Relaxed structures: P63mc InN(10-10) on Fm-3m LiCl(100)

3 cells of InN(10-10) on 5 of LiCl(100), with [1-210] along [011]; the film is strained by +4.7% and +1.5% in the plane and −2.3% along its normal. The learned potential PET-MAD placed the film on the substrate, for up to three pairs of terminations. DFT then relaxed up to 6 Å on each side of the interface, with the rest of the substrate held and the rest of the film rigid, and the same atoms of each slab alone.

The interface (40 Cl, 48 In, 40 Li and 48 N atoms), relaxed in r2SCAN+rVV10:
176
Lattice="3.5939 0 0 0 17.9696 0 0 0 56" pbc="T T F"
Cl 0.003 3.591 6.739
Cl 0.003 7.185 6.739
Cl 0.003 10.779 6.739
Cl 0.003 14.373 6.739
Cl 0.003 17.967 6.739
Li 1.8 1.8 6.915
Li 1.8 5.394 6.915
Li 1.8 8.988 6.915
Li 1.8 12.582 6.915
Li 1.8 16.176 6.915
Li 0.009 0.006 9.28
Cl 1.797 1.795 9.346
Li 0.009 3.6 9.28
Cl 1.797 5.388 9.346
Li 0.009 7.194 9.28
Cl 1.797 8.982 9.346
Li 0.009 10.788 9.28
Cl 1.797 12.576 9.346
Li 0.009 14.382 9.28
Cl 1.797 16.17 9.346
Cl 0 0 11.864
Li 1.797 1.797 11.864
Cl 0 3.594 11.864
Li 1.797 5.391 11.864
Cl 0 7.188 11.864
Li 1.797 8.985 11.864
Cl 0 10.782 11.864
Li 1.797 12.579 11.864
Cl 0 14.376 11.864
Li 1.797 16.173 11.864
Li 0 0 14.406
Cl 1.797 1.797 14.406
Li 0 3.594 14.406
Cl 1.797 5.391 14.406
Li 0 7.188 14.406
Cl 1.797 8.985 14.406
Li 0 10.782 14.406
Cl 1.797 12.579 14.406
Li 0 14.376 14.406
Cl 1.797 16.173 14.406
Cl 0 0 16.947
Li 1.797 1.797 16.947
Cl 0 3.594 16.947
Li 1.797 5.391 16.947
Cl 0 7.188 16.947
Li 1.797 8.985 16.947
Cl 0 10.782 16.947
Li 1.797 12.579 16.947
Cl 0 14.376 16.947
Li 1.797 16.173 16.947
Li 0 0 19.488
Cl 1.797 1.797 19.488
Li 0 3.594 19.488
Cl 1.797 5.391 19.488
Li 0 7.188 19.488
Cl 1.797 8.985 19.488
Li 0 10.782 19.488
Cl 1.797 12.579 19.488
Li 0 14.376 19.488
Cl 1.797 16.173 19.488
Li 1.839 16.245 21.935
Li 1.788 1.72 22.048
Cl 3.571 3.55 21.982
Cl 3.583 7.214 22.036
Li 1.792 8.984 21.959
Cl 0 10.753 22
Li 1.798 12.427 22.025
Cl 0.044 14.452 21.997
Li 1.781 5.528 22.061
Cl 0.017 17.954 22.096
Li 3.533 3.536 24.276
Li 0.154 14.409 24.318
Cl 1.803 12.694 24.494
Cl 1.745 5.259 24.602
Cl 1.714 1.861 24.81
Cl 2.157 16.035 25.047
Cl 3.528 9.006 25.27
Li 3.466 0.27 25.471
Li 3.584 11.582 25.483
Li 3.533 6.565 25.578
N 3.514 17.955 27.444
N 3.509 5.987 27.491
N 3.501 11.847 27.455
In 3.439 15.858 27.601
In 3.503 3.923 27.736
In 3.497 9.74 27.683
In 1.712 0.732 28.327
In 1.701 12.653 28.297
N 1.648 14.901 28.346
N 1.707 2.963 28.398
In 1.711 6.728 28.41
N 1.702 8.898 28.499
N 1.698 11.95 30.421
In 1.679 15.698 30.428
N 1.701 17.916 30.407
In 1.703 3.729 30.504
N 1.703 5.924 30.464
In 1.7 9.75 30.501
In 3.498 0.687 31.379
N 3.499 2.916 31.39
In 3.5 6.72 31.403
N 3.497 8.929 31.407
In 3.494 12.704 31.38
N 3.478 14.929 31.377
In 3.494 3.722 33.419
N 3.494 5.942 33.431
In 3.494 9.712 33.419
N 3.494 11.932 33.431
In 3.494 15.701 33.419
N 3.494 17.922 33.431
In 1.696 0.727 34.397
N 1.698 2.948 34.385
In 1.696 6.717 34.397
N 1.698 8.938 34.385
In 1.696 12.707 34.397
N 1.698 14.927 34.385
In 1.698 3.722 36.415
N 1.697 5.942 36.426
In 1.698 9.712 36.415
N 1.697 11.932 36.426
In 1.698 15.701 36.415
N 1.697 17.922 36.426
In 3.494 0.727 37.392
N 3.495 2.948 37.381
In 3.494 6.717 37.392
N 3.495 8.938 37.381
In 3.494 12.707 37.392
N 3.495 14.927 37.381
In 3.494 3.722 39.41
N 3.494 5.942 39.422
In 3.494 9.712 39.41
N 3.494 11.932 39.422
In 3.494 15.701 39.41
N 3.494 17.922 39.422
In 1.696 0.727 40.388
N 1.698 2.948 40.376
In 1.696 6.717 40.388
N 1.698 8.938 40.376
In 1.696 12.707 40.388
N 1.698 14.927 40.376
In 1.698 3.722 42.406
N 1.697 5.942 42.418
In 1.698 9.712 42.406
N 1.697 11.932 42.418
In 1.698 15.701 42.406
N 1.697 17.922 42.418
In 3.494 0.727 43.384
N 3.495 2.948 43.372
In 3.494 6.717 43.384
N 3.495 8.938 43.372
In 3.494 12.707 43.384
N 3.495 14.927 43.372
In 3.497 3.705 45.413
N 3.496 5.933 45.422
In 3.497 9.695 45.413
N 3.496 11.923 45.422
In 3.497 15.685 45.413
N 3.496 17.913 45.422
In 1.699 0.747 46.314
In 1.699 6.737 46.314
In 1.699 12.727 46.314
N 1.7 2.947 46.36
N 1.7 8.937 46.36
N 1.7 14.927 46.36
N 1.7 5.909 48.425
N 1.7 11.899 48.425
N 1.7 17.889 48.425
In 1.703 3.694 48.472
In 1.703 9.684 48.472
In 1.703 15.674 48.472
In 3.496 0.893 49.053
In 3.496 6.883 49.053
In 3.496 12.873 49.053
N 3.5 2.923 49.275
N 3.5 8.913 49.275
N 3.5 14.903 49.275

The strained slab of P63mc InN(10-10) alone (48 In and 48 N atoms), relaxed in r2SCAN+rVV10:
96
Lattice="3.5939 0 0 0 17.9696 0 0 0 35.84" pbc="T T F"
N 3.498 5.935 7.041
N 3.499 11.925 7.041
N 3.498 17.915 7.041
In 3.498 3.901 7.266
In 3.498 9.89 7.266
In 3.498 15.88 7.266
In 1.701 0.715 7.846
In 1.701 6.705 7.846
In 1.702 12.694 7.846
N 1.701 2.924 7.909
N 1.701 8.914 7.909
N 1.701 14.904 7.909
In 1.7 3.748 10.003
N 1.7 5.947 9.961
In 1.7 9.738 10.003
N 1.7 11.937 9.961
In 1.7 15.728 10.003
N 1.7 17.927 9.961
In 3.497 0.714 10.904
N 3.497 2.94 10.906
In 3.497 6.704 10.903
N 3.497 8.93 10.906
In 3.497 12.694 10.904
N 3.497 14.92 10.906
In 3.496 3.728 12.938
In 3.496 9.718 12.938
In 3.496 15.708 12.938
N 3.495 5.949 12.95
N 3.495 11.938 12.95
N 3.495 17.928 12.95
In 1.698 0.733 13.916
N 1.699 2.954 13.905
In 1.698 6.723 13.916
N 1.699 8.944 13.905
In 1.698 12.713 13.916
N 1.699 14.934 13.905
In 1.699 3.728 15.934
N 1.698 5.949 15.946
In 1.699 9.718 15.934
N 1.698 11.938 15.946
In 1.699 15.708 15.934
N 1.698 17.928 15.946
In 3.495 0.733 16.912
N 3.496 2.954 16.9
In 3.495 6.723 16.912
N 3.496 8.944 16.9
In 3.495 12.713 16.912
N 3.496 14.934 16.9
In 3.496 3.728 18.93
N 3.495 5.949 18.941
In 3.496 9.718 18.93
N 3.495 11.938 18.941
In 3.496 15.708 18.93
N 3.495 17.928 18.941
In 1.698 0.733 19.907
N 1.699 2.954 19.896
In 1.698 6.723 19.907
N 1.699 8.944 19.896
In 1.698 12.713 19.907
N 1.699 14.934 19.896
In 1.699 3.728 21.925
N 1.698 5.949 21.937
In 1.699 9.718 21.925
N 1.698 11.938 21.937
In 1.699 15.708 21.925
N 1.698 17.928 21.937
In 3.495 0.733 22.903
N 3.496 2.954 22.892
In 3.495 6.723 22.903
N 3.496 8.944 22.892
In 3.495 12.713 22.903
N 3.496 14.934 22.892
In 3.499 3.711 24.933
N 3.497 5.939 24.941
In 3.499 9.701 24.933
N 3.497 11.929 24.941
In 3.499 15.691 24.933
N 3.497 17.919 24.941
In 1.701 0.754 25.833
In 1.701 6.744 25.833
In 1.701 12.733 25.833
N 1.702 2.953 25.88
N 1.702 8.943 25.88
N 1.702 14.933 25.88
N 1.701 5.915 27.944
N 1.701 11.905 27.944
N 1.701 17.895 27.944
In 1.704 3.701 27.992
In 1.704 9.69 27.992
In 1.704 15.68 27.992
In 3.497 0.9 28.573
In 3.497 6.89 28.573
In 3.497 12.88 28.573
N 3.502 2.93 28.795
N 3.502 8.92 28.795
N 3.502 14.91 28.795
